Relaxed structures from a DFT study of Tl on B's site at the intrinsic stacking fault on (111) in BN (F-43m)

They can include metastable forms and reference structures, such as a clean host or a free molecule. Learned potentials proposed many of the starting structures, and made any amorphous part.

A guest at one site (B131N132Tl), relaxed in r2SCAN:
264
Lattice="7.6573 -4.4209 0 0 8.8419 0 0 0 22.9619" pbc="T T T"
N 3.83 -2.211 1.545
N 6.382 -2.211 1.545
N 0.001 -0.001 1.545
N 2.553 0 1.546
N 5.106 -0.001 1.545
N 1.277 2.21 1.546
N 3.829 2.21 1.546
N 6.382 2.21 1.545
N 0.001 4.42 1.545
N 2.553 4.421 1.545
N 5.105 4.42 1.545
N 1.277 6.631 1.545
B 5.106 -2.948 2.063
B 1.277 -0.737 2.063
B 3.829 -0.737 2.063
B 6.382 -0.737 2.063
B 0.001 1.473 2.063
B 2.553 1.473 2.064
B 5.105 1.473 2.063
B 1.277 3.684 2.063
B 3.829 3.684 2.063
B 6.382 3.684 2.063
B 0.001 5.894 2.063
B 2.553 5.894 2.063
N 5.106 -2.948 3.62
N 1.277 -0.737 3.621
N 3.829 -0.737 3.621
N 6.382 -0.737 3.62
N 0.001 1.473 3.621
N 2.553 1.473 3.622
N 5.105 1.473 3.621
N 1.277 3.683 3.621
N 3.829 3.683 3.621
N 6.382 3.684 3.62
N 0.001 5.894 3.62
N 2.553 5.894 3.62
B 6.382 -3.684 4.138
B 2.553 -1.474 4.139
B 5.105 -1.474 4.138
B 1.277 0.737 4.14
B 3.829 0.737 4.14
B 6.382 0.737 4.138
B 0.001 2.947 4.139
B 2.553 2.947 4.14
B 5.105 2.947 4.139
B 1.277 5.157 4.138
B 3.829 5.157 4.138
B 0.001 7.368 4.138
N 6.383 -3.684 5.694
N 2.553 -1.474 5.696
N 5.105 -1.474 5.694
N 1.277 0.737 5.699
N 3.829 0.737 5.699
N 6.381 0.737 5.694
N 0.001 2.947 5.696
N 2.553 2.947 5.699
N 5.106 2.947 5.696
N 1.277 5.156 5.694
N 3.83 5.156 5.694
N 0.002 7.368 5.694
B 6.38 -2.209 6.211
B 0.001 -0.001 6.214
B 2.553 0.001 6.218
B 5.106 -0.001 6.214
B 7.656 0 6.211
B 1.278 2.21 6.218
B 3.829 2.21 6.218
B 6.384 2.212 6.211
B 2.553 4.421 6.214
B 5.108 4.421 6.211
B 1.278 6.629 6.211
B 3.829 6.629 6.211
N 6.378 -2.208 7.767
N 2.553 -0.002 7.779
N 5.107 -0.001 7.771
N 7.653 0.002 7.767
N 1.276 2.211 7.779
N 3.831 2.211 7.779
N 6.386 2.213 7.767
N 2.553 4.422 7.771
N 5.11 4.423 7.767
N 1.277 6.626 7.767
N 3.829 6.626 7.767
N -0.001 8.841 7.771
B 5.106 -2.948 8.286
B 7.648 -2.944 8.284
B 3.831 -0.748 8.284
B 6.381 -0.736 8.291
B 2.553 1.473 8.311
B 5.116 1.477 8.284
B 1.269 3.691 8.284
B 3.838 3.691 8.284
B 6.383 3.685 8.291
B 0.001 5.894 8.286
B 2.553 5.893 8.291
B 1.275 8.094 8.284
N 5.106 -2.948 9.849
N 7.632 -2.944 9.831
N 3.84 -0.761 9.831
N 5.132 1.477 9.831
N 1.261 3.704 9.831
N 3.845 3.704 9.831
N 0.001 5.894 9.849
N 1.267 8.081 9.831
N 6.385 -0.739 9.859
N 2.553 1.473 9.887
N 6.379 3.682 9.859
N 2.553 5.898 9.859
B 1.202 0.693 10.343
B 3.904 0.693 10.343
B 2.553 3.033 10.343
B 2.553 -1.472 10.376
B 5.12 -1.49 10.382
B 6.403 0.732 10.382
B 0.003 2.946 10.376
B 5.104 2.946 10.376
B 7.644 2.93 10.382
B 1.27 5.178 10.382
B 3.837 5.178 10.382
B 6.361 5.153 10.382
N 0.96 0.553 11.834
N 4.147 0.553 11.834
N 2.553 3.313 11.834
N 2.553 -1.453 11.96
N 5.154 -1.526 11.974
N 6.451 0.72 11.974
N 0.019 2.937 11.96
N 5.088 2.937 11.96
N 7.61 2.895 11.974
N 6.313 5.141 11.974
N 1.256 5.225 11.974
N 3.85 5.225 11.974
B 7.575 -2.991 12.48
B 5.106 -2.948 12.509
B 3.908 -0.788 12.48
B 6.409 -0.753 12.5
B 5.189 1.43 12.48
B 6.354 3.668 12.5
B 1.273 3.777 12.48
B 3.834 3.777 12.48
B 0.001 5.894 12.509
B 2.553 5.926 12.5
B 1.199 8.054 12.48
Tl 2.553 1.473 12.555
N 5.106 -2.948 14.098
N 1.269 -0.732 14.093
N 3.838 -0.732 14.093
N 6.391 -0.742 14.087
N 0.001 1.463 14.093
N 5.105 1.463 14.093
N 1.286 3.688 14.093
N 3.821 3.688 14.093
N 6.373 3.679 14.087
N 0.001 5.894 14.098
N 2.553 5.904 14.087
N 2.553 1.473 14.5
B 2.553 -1.469 14.611
B 5.113 -1.476 14.621
B 6.387 0.731 14.621
B 0.005 2.944 14.611
B 5.101 2.944 14.611
B 7.651 2.945 14.621
B 1.279 5.164 14.621
B 3.827 5.164 14.621
B 6.377 5.152 14.621
B 1.252 0.722 14.726
B 3.855 0.722 14.726
B 2.553 2.976 14.726
N 2.553 -1.47 16.185
N 5.113 -1.476 16.19
N 6.387 0.731 16.19
N 0.005 2.945 16.185
N 5.102 2.945 16.185
N 7.651 2.945 16.19
N 1.279 5.164 16.19
N 3.827 5.164 16.19
N 6.377 5.152 16.19
N 1.242 0.716 16.259
N 3.865 0.716 16.259
N 2.553 2.987 16.259
B 3.832 -2.207 16.707
B 6.384 -2.215 16.707
B 2.553 -0.011 16.742
B 5.124 -0.011 16.741
B 1.268 2.215 16.742
B 3.838 2.215 16.742
B 6.38 2.206 16.707
B 0.005 4.421 16.707
B 2.553 4.442 16.741
B 5.101 4.421 16.707
B 7.64 4.41 16.741
B 1.274 6.634 16.707
N 3.83 -2.208 18.273
N 6.384 -2.213 18.273
N 2.553 -0.005 18.29
N 5.118 -0.007 18.291
N 1.273 2.212 18.29
N 3.833 2.212 18.29
N 6.38 2.208 18.273
N 0.004 4.42 18.273
N 2.553 4.435 18.291
N 5.103 4.42 18.273
N 7.646 4.413 18.291
N 1.276 6.634 18.273
B 7.654 -2.95 18.802
B 5.106 -2.948 18.791
B 3.834 -0.74 18.802
B 6.388 -0.741 18.8
B 2.553 1.473 18.804
B 5.11 1.471 18.802
B 1.277 3.689 18.802
B 3.83 3.689 18.802
B 6.376 3.68 18.8
B 0.001 5.894 18.791
B 2.553 5.901 18.8
B 1.273 8.102 18.802
N 5.106 -2.948 20.352
N 7.656 -2.949 20.358
N 3.831 -0.738 20.358
N 6.386 -0.74 20.357
N 2.553 1.473 20.358
N 5.107 1.472 20.358
N 1.277 3.686 20.358
N 3.83 3.686 20.358
N 6.378 3.681 20.357
N 0.001 5.894 20.352
N 2.553 5.899 20.357
N 1.275 8.104 20.358
B 2.553 -1.473 20.877
B 5.107 -1.475 20.874
B 1.276 0.736 20.875
B 3.831 0.736 20.875
B 6.384 0.735 20.874
B 0.002 2.946 20.877
B 2.553 2.948 20.875
B 5.105 2.946 20.877
B 7.656 2.946 20.874
B 1.277 5.159 20.874
B 3.83 5.159 20.874
B 6.38 5.156 20.874
N 2.553 -1.473 22.433
N 5.107 -1.475 22.431
N 1.277 0.736 22.432
N 3.83 0.736 22.432
N 6.383 0.736 22.431
N 0.002 2.946 22.433
N 2.553 2.947 22.432
N 5.105 2.946 22.433
N 1.277 5.158 22.431
N 3.83 5.158 22.431
N 6.381 5.157 22.431
N 0 7.367 22.431
B 0 -0.001 22.95
B 5.106 -0.001 22.95
B 2.553 4.421 22.95
B 3.83 -2.211 22.95
B 6.382 -2.211 22.95
B 2.553 0 22.951
B 1.277 2.21 22.951
B 3.829 2.21 22.951
B 6.382 2.21 22.95
B 0.001 4.421 22.95
B 5.105 4.421 22.95
B 1.277 6.631 22.95

A guest at one site (B131N132Tl), relaxed in r2SCAN:
264
Lattice="7.6573 -4.4209 0 0 8.8419 0 0 0 22.9619" pbc="T T T"
N 3.829 -2.21 1.536
N 6.382 -2.211 1.537
N 0.001 0 1.536
N 2.552 0 1.536
N 5.105 0 1.536
N 1.277 2.21 1.536
N 3.829 2.21 1.537
N 6.382 2.21 1.536
N 0.001 4.421 1.536
N 2.553 4.421 1.536
N 5.106 4.421 1.536
N 1.277 6.632 1.537
B 5.105 -2.947 2.055
B 1.277 -0.736 2.055
B 3.828 -0.736 2.053
B 6.382 -0.737 2.055
B 0.001 1.473 2.055
B 2.553 1.473 2.055
B 5.106 1.474 2.055
B 1.277 3.683 2.053
B 3.829 3.684 2.055
B 6.383 3.685 2.053
B 0 5.894 2.055
B 2.553 5.894 2.055
N 5.105 -2.947 3.613
N 1.277 -0.736 3.613
N 3.827 -0.735 3.608
N 6.381 -0.736 3.613
N 0.001 1.473 3.613
N 2.553 1.473 3.613
N 5.106 1.474 3.613
N 1.277 3.681 3.608
N 3.83 3.685 3.613
N 6.384 3.686 3.608
N 0.001 5.894 3.613
N 2.553 5.894 3.613
B 6.382 -3.684 4.129
B 2.553 -1.473 4.129
B 5.1 -1.47 4.126
B 1.277 0.737 4.134
B 3.829 0.737 4.129
B 6.382 0.737 4.132
B 0.001 2.947 4.129
B 2.553 2.947 4.129
B 5.111 2.951 4.126
B 1.277 5.151 4.126
B 3.829 5.158 4.132
B 0.001 7.369 4.129
N 6.381 -3.681 5.687
N 5.093 -1.467 5.679
N 7.655 -1.475 5.687
N 1.277 0.737 5.697
N 3.83 0.74 5.687
N 6.382 0.737 5.693
N 2.556 2.946 5.687
N 5.118 2.954 5.679
N 1.277 5.144 5.679
N 3.829 5.158 5.693
N 0.003 7.366 5.687
N 2.551 7.366 5.687
B 6.362 -2.199 6.189
B 0 0 6.213
B 2.553 0 6.213
B 5.1 0.005 6.208
B 7.656 -0.007 6.208
B 1.277 2.211 6.213
B 3.849 2.222 6.189
B 6.389 2.213 6.208
B 2.555 4.414 6.208
B 5.111 4.426 6.208
B 1.277 6.609 6.189
B 3.822 6.633 6.208
N 6.339 -2.186 7.722
N 3.872 2.235 7.722
N 1.277 6.582 7.722
N 2.557 -0.002 7.781
N 5.098 0.011 7.774
N 7.652 -0.012 7.774
N 1.277 2.215 7.781
N 6.395 2.211 7.774
N 2.559 4.409 7.774
N 5.113 4.432 7.774
N 7.654 4.419 7.781
N 3.816 6.632 7.774
B 5.083 -2.935 8.289
B 7.589 -2.907 8.253
B 3.823 -0.733 8.301
B 6.36 -0.723 8.289
B 2.622 1.514 8.253
B 5.128 1.486 8.289
B 1.277 3.677 8.301
B 3.851 3.698 8.289
B 6.388 3.687 8.301
B 0 5.869 8.289
B 2.554 5.869 8.289
B 1.277 8.025 8.253
N 7.347 -2.768 9.742
N 2.863 1.653 9.742
N 1.277 7.747 9.742
N 3.814 -0.728 9.868
N 6.332 -0.69 9.871
N 7.642 1.407 9.871
N 5.171 1.494 9.871
N 1.277 3.666 9.868
N 3.879 3.731 9.871
N 6.397 3.693 9.868
N 2.569 5.828 9.871
N 5.04 5.915 9.871
B 5.077 -1.457 10.401
B 7.579 -1.423 10.38
Tl 1.277 0.737 10.432
B 6.382 0.737 10.399
B 3.913 0.78 10.38
B 7.654 2.853 10.38
B 2.632 2.998 10.38
B 5.134 2.964 10.401
B 1.277 5.125 10.401
B 3.829 5.158 10.399
B 6.298 5.201 10.38
B 2.557 7.274 10.38
N 6.382 -3.675 11.992
N 5.098 -1.47 11.987
N 7.65 -1.478 11.992
N 3.829 0.746 11.992
N 6.382 0.737 11.991
N 2.561 2.942 11.992
N 5.113 2.951 11.987
N 1.277 5.149 11.987
N 3.829 5.158 11.991
N 0.009 7.364 11.992
N 2.545 7.364 11.992
N 1.277 0.737 12.38
B 5.1 -2.944 12.523
B 3.826 -0.735 12.516
B 6.377 -0.734 12.523
B 5.111 1.477 12.523
B 1.277 3.68 12.516
B 3.834 3.687 12.523
B 6.385 3.686 12.516
B 0.001 5.889 12.523
B 2.553 5.889 12.523
B 7.635 -2.934 12.624
B 2.576 1.487 12.624
B 1.277 8.079 12.624
N 5.099 -2.944 14.103
N 3.824 -0.734 14.103
N 6.376 -0.733 14.103
N 5.112 1.477 14.103
N 1.277 3.678 14.103
N 3.835 3.688 14.103
N 6.387 3.687 14.103
N 0 5.888 14.103
N 2.554 5.888 14.103
N 7.626 -2.929 14.172
N 2.585 1.492 14.172
N 1.277 8.068 14.172
B 5.101 -1.471 14.625
B 7.649 -1.463 14.649
B 3.843 0.74 14.649
B 6.382 0.737 14.625
B 5.11 2.95 14.625
B 7.654 2.934 14.649
B 2.562 2.958 14.649
B 1.277 5.153 14.625
B 3.829 5.158 14.625
B 6.368 5.161 14.649
B 2.557 7.355 14.649
B 1.277 0.737 14.671
N 5.106 -1.474 16.189
N 1.277 0.737 16.211
N 3.837 0.733 16.202
N 6.382 0.737 16.19
N 5.105 2.947 16.189
N 7.651 2.942 16.202
N 0 2.956 16.202
N 2.554 2.956 16.202
N 1.277 5.158 16.189
N 3.829 5.158 16.19
N 6.374 5.154 16.202
N 2.56 7.363 16.202
B 3.833 -2.213 16.714
B 6.38 -2.209 16.714
B 2.558 -0.003 16.72
B 5.109 -0.002 16.714
B 1.277 2.216 16.72
B 3.831 2.212 16.714
B 6.378 2.208 16.714
B 0 4.425 16.714
B 2.553 4.425 16.714
B 5.102 4.419 16.714
B 7.653 4.418 16.72
B 1.277 6.629 16.714
N 3.832 -2.212 18.273
N 6.381 -2.21 18.272
N 2.555 -0.001 18.275
N 5.108 -0.001 18.273
N 1.277 2.212 18.275
N 3.83 2.211 18.272
N 6.379 2.209 18.273
N 0.001 4.424 18.273
N 2.553 4.424 18.273
N 5.103 4.419 18.273
N 7.656 4.42 18.275
N 1.277 6.631 18.272
B 5.106 -2.948 18.791
B 1.277 -0.738 18.791
B 3.831 -0.738 18.791
B 6.382 -0.736 18.791
B 0 1.474 18.791
B 2.554 1.474 18.791
B 5.105 1.473 18.791
B 1.277 3.686 18.791
B 3.829 3.684 18.791
B 6.38 3.683 18.791
B 0 5.895 18.791
B 2.554 5.895 18.791
N 5.106 -2.948 20.348
N 1.277 -0.737 20.348
N 3.83 -0.737 20.348
N 6.382 -0.737 20.348
N 0 1.474 20.348
N 2.553 1.474 20.348
N 5.105 1.473 20.348
N 1.277 3.685 20.348
N 3.829 3.684 20.348
N 6.381 3.684 20.348
N 0 5.895 20.348
N 2.553 5.895 20.348
B 6.382 -3.684 20.866
B 2.553 -1.474 20.866
B 5.106 -1.474 20.866
B 1.277 0.737 20.865
B 3.829 0.737 20.866
B 6.382 0.737 20.866
B 0.001 2.948 20.866
B 2.553 2.948 20.866
B 5.105 2.947 20.866
B 1.277 5.158 20.866
B 3.829 5.158 20.866
B 0 7.368 20.866
N 6.382 -3.684 22.423
N 2.553 -1.474 22.423
N 5.106 -1.474 22.424
N 1.277 0.737 22.422
N 3.829 0.737 22.423
N 6.382 0.737 22.423
N 0.001 2.947 22.423
N 2.553 2.947 22.423
N 5.105 2.947 22.424
N 1.277 5.158 22.424
N 3.829 5.158 22.423
N 0.001 7.368 22.423
B 3.829 -2.211 22.941
B 6.382 -2.211 22.941
B 0.001 0 22.941
B 2.553 0 22.941
B 5.106 0 22.941
B 1.277 2.21 22.941
B 3.829 2.21 22.941
B 6.382 2.21 22.941
B 0.001 4.421 22.941
B 2.553 4.421 22.941
B 5.105 4.421 22.941
B 1.277 6.632 22.941

A guest at one site (B131N132Tl), relaxed in r2SCAN:
264
Lattice="7.6573 -4.4209 0 0 8.8419 0 0 0 22.9619" pbc="T T T"
B 6.382 -2.212 -0.001
B 3.828 2.209 -0.001
B 1.277 6.631 -0.001
N 3.83 -2.212 1.554
N 6.382 -2.212 1.555
N 0 -0.001 1.554
N 2.553 -0.001 1.554
N 5.106 -0.001 1.554
N 1.277 2.21 1.554
N 3.828 2.209 1.555
N 6.381 2.209 1.554
N 0 4.421 1.554
N 2.553 4.421 1.554
N 5.105 4.42 1.554
N 1.277 6.631 1.555
B 5.106 -2.948 2.072
B 1.277 -0.737 2.072
B 3.83 -0.738 2.072
B 6.382 -0.738 2.072
B 0.001 1.473 2.072
B 2.553 1.473 2.072
B 5.105 1.473 2.072
B 1.277 3.684 2.072
B 3.829 3.683 2.072
B 6.381 3.683 2.072
B 0 5.894 2.072
B 2.553 5.894 2.072
N 5.106 -2.948 3.629
N 1.277 -0.737 3.629
N 3.829 -0.738 3.629
N 6.382 -0.738 3.629
N 0.001 1.473 3.629
N 2.553 1.473 3.629
N 5.105 1.473 3.629
N 1.277 3.684 3.629
N 3.829 3.683 3.629
N 6.381 3.683 3.629
N 0 5.894 3.629
N 2.553 5.894 3.629
B 6.382 -3.685 4.147
B 2.553 -1.474 4.147
B 5.106 -1.475 4.147
B 1.277 0.736 4.148
B 3.829 0.736 4.147
B 6.382 0.736 4.146
B 0.001 2.946 4.147
B 2.553 2.946 4.147
B 5.105 2.946 4.147
B 1.277 5.157 4.147
B 3.829 5.157 4.146
B 0.001 7.368 4.147
N 6.382 -3.685 5.704
N 2.553 -1.474 5.704
N 5.106 -1.474 5.704
N 1.277 0.736 5.705
N 3.829 0.736 5.704
N 6.382 0.736 5.703
N 0.001 2.946 5.704
N 2.553 2.946 5.704
N 5.105 2.946 5.704
N 1.277 5.157 5.704
N 3.829 5.157 5.703
N 0.001 7.368 5.704
B 3.829 -2.211 6.221
B 6.382 -2.211 6.222
B 0.001 0 6.223
B 2.553 -0.001 6.223
B 5.105 0 6.221
B 1.277 2.209 6.223
B 3.829 2.21 6.222
B 6.382 2.21 6.221
B 0 4.42 6.221
B 2.553 4.42 6.221
B 5.105 4.42 6.221
B 1.277 6.631 6.222
N 6.382 -2.211 7.78
N 0.001 -0.001 7.781
N 2.553 -0.001 7.781
N 5.105 0 7.777
N 1.277 2.21 7.781
N 3.829 2.21 7.78
N 6.382 2.209 7.777
N 0 4.42 7.777
N 2.553 4.42 7.777
N 5.105 4.421 7.777
N 1.277 6.631 7.78
N 3.829 6.63 7.777
B 5.104 -2.947 8.295
B 1.277 -0.737 8.301
B 3.83 -0.738 8.295
B 6.38 -0.737 8.295
B 0.001 1.472 8.301
B 2.552 1.472 8.301
B 5.107 1.474 8.295
B 1.277 3.685 8.295
B 3.831 3.684 8.295
B 6.381 3.683 8.295
B 0.001 5.892 8.295
B 2.553 5.892 8.295
N 3.833 -0.74 9.849
N 1.277 3.688 9.849
N 6.378 3.681 9.849
N 5.102 -2.947 9.851
N 6.379 -0.735 9.851
N -0.001 1.474 9.861
N 2.554 1.474 9.861
N 5.109 1.474 9.851
N 3.832 3.686 9.851
N 0 5.89 9.851
N 2.553 5.89 9.851
N 1.277 8.103 9.861
B 5.106 -1.475 10.378
B 7.656 -1.464 10.371
B 1.277 0.736 10.396
B 3.839 0.733 10.371
B 6.382 0.736 10.375
B 5.105 2.946 10.378
B 7.65 2.94 10.371
B 2.555 2.957 10.371
B 1.277 5.157 10.378
B 3.829 5.157 10.375
B 6.371 5.154 10.371
B 2.561 7.361 10.371
N 7.648 -1.449 11.93
N 3.856 0.732 11.93
N 6.382 0.736 11.95
N 7.641 2.926 11.93
N 2.563 2.972 11.93
N 3.829 5.157 11.95
N 6.355 5.153 11.93
N 2.57 7.346 11.93
N 5.103 -1.473 11.959
N 1.277 0.736 11.983
N 5.108 2.948 11.959
N 1.277 5.154 11.959
B 7.581 -2.904 12.443
B 2.63 1.517 12.443
B 1.277 8.016 12.443
B 3.828 -0.737 12.478
B 6.368 -0.721 12.485
B 5.127 1.477 12.485
B 7.65 1.453 12.485
B 1.277 3.682 12.478
B 3.843 3.7 12.485
B 6.383 3.684 12.478
B 2.561 5.874 12.485
B 5.084 5.898 12.485
N 7.338 -2.763 13.934
N 2.872 1.657 13.934
N 1.277 7.735 13.934
N 3.813 -0.728 14.061
N 6.335 -0.686 14.077
N 7.636 1.407 14.077
N 5.173 1.488 14.077
N 1.277 3.665 14.061
N 3.876 3.735 14.077
N 6.398 3.693 14.061
N 2.574 5.828 14.077
N 5.037 5.909 14.077
B 5.08 -1.46 14.6
B 7.585 -1.42 14.578
Tl 1.277 0.736 14.64
B 6.382 0.736 14.608
B 3.912 0.772 14.578
B 7.648 2.857 14.578
B 2.626 3 14.578
B 5.131 2.961 14.6
B 1.277 5.128 14.6
B 3.829 5.157 14.608
B 6.299 5.193 14.578
B 2.563 7.278 14.578
N 6.382 -3.677 16.179
N 5.097 -1.469 16.174
N 7.651 -1.478 16.179
N 3.829 0.744 16.179
N 6.382 0.736 16.185
N 2.56 2.943 16.179
N 5.114 2.952 16.174
N 1.277 5.147 16.174
N 3.829 5.157 16.185
N 0.007 7.364 16.179
N 2.546 7.364 16.179
N 1.277 0.736 16.587
B 6.376 -2.208 16.702
B 5.105 0.001 16.705
B 7.656 -0.001 16.705
B 3.835 2.213 16.702
B 6.383 2.209 16.705
B 2.554 4.419 16.705
B 5.105 4.422 16.705
B 1.277 6.624 16.702
B 3.828 6.63 16.705
B 2.575 -0.013 16.805
B 1.277 2.235 16.805
B 7.636 4.408 16.805
N 3.833 -2.213 18.275
N 6.381 -2.211 18.273
N 2.589 -0.021 18.341
N 5.109 -0.003 18.275
N 3.83 2.21 18.273
N 6.378 2.208 18.275
N 1.277 2.251 18.341
N 0.001 4.424 18.275
N 2.552 4.424 18.275
N 5.102 4.418 18.275
N 7.622 4.4 18.341
N 1.277 6.63 18.273
B 7.648 -2.942 18.825
B 3.846 -0.748 18.825
B 6.384 -0.736 18.794
B 2.563 1.479 18.825
B 5.106 1.47 18.794
B 7.655 1.474 18.794
B 1.277 3.703 18.825
B 3.827 3.685 18.794
B 6.364 3.673 18.825
B 2.555 5.895 18.794
B 5.105 5.891 18.794
B 1.277 8.093 18.825
N 7.654 -2.946 20.373
N 3.841 -0.744 20.376
N 6.384 -0.737 20.358
N 2.557 1.475 20.373
N 5.104 1.471 20.358
N 1.277 3.697 20.376
N 3.827 3.683 20.358
N 6.37 3.677 20.376
N -0.001 5.896 20.358
N 2.554 5.896 20.358
N 5.106 5.892 20.358
N 1.277 8.1 20.373
B 5.111 -1.477 20.885
B 1.277 0.736 20.887
B 3.834 0.734 20.886
B 6.382 0.736 20.877
B 5.1 2.943 20.885
B 7.654 2.944 20.886
B 0 2.952 20.886
B 2.553 2.952 20.886
B 1.277 5.163 20.885
B 3.829 5.157 20.877
B 6.377 5.155 20.886
B 2.557 7.365 20.886
N 2.554 -1.475 22.442
N 5.109 -1.477 22.442
N 1.277 0.736 22.442
N 3.831 0.735 22.442
N 6.382 0.736 22.437
N 0 2.948 22.442
N 2.553 2.948 22.442
N 5.102 2.944 22.442
N 7.656 2.946 22.442
N 1.277 5.161 22.442
N 3.829 5.157 22.437
N 6.38 5.156 22.442
B 3.831 -2.212 22.958
B 2.554 -0.001 22.959
B 5.107 -0.002 22.958
B 1.277 2.211 22.959
B 6.38 2.209 22.958
B 0 4.422 22.958
B 2.553 4.422 22.958
B 5.104 4.419 22.958
B -0.001 8.841 22.959
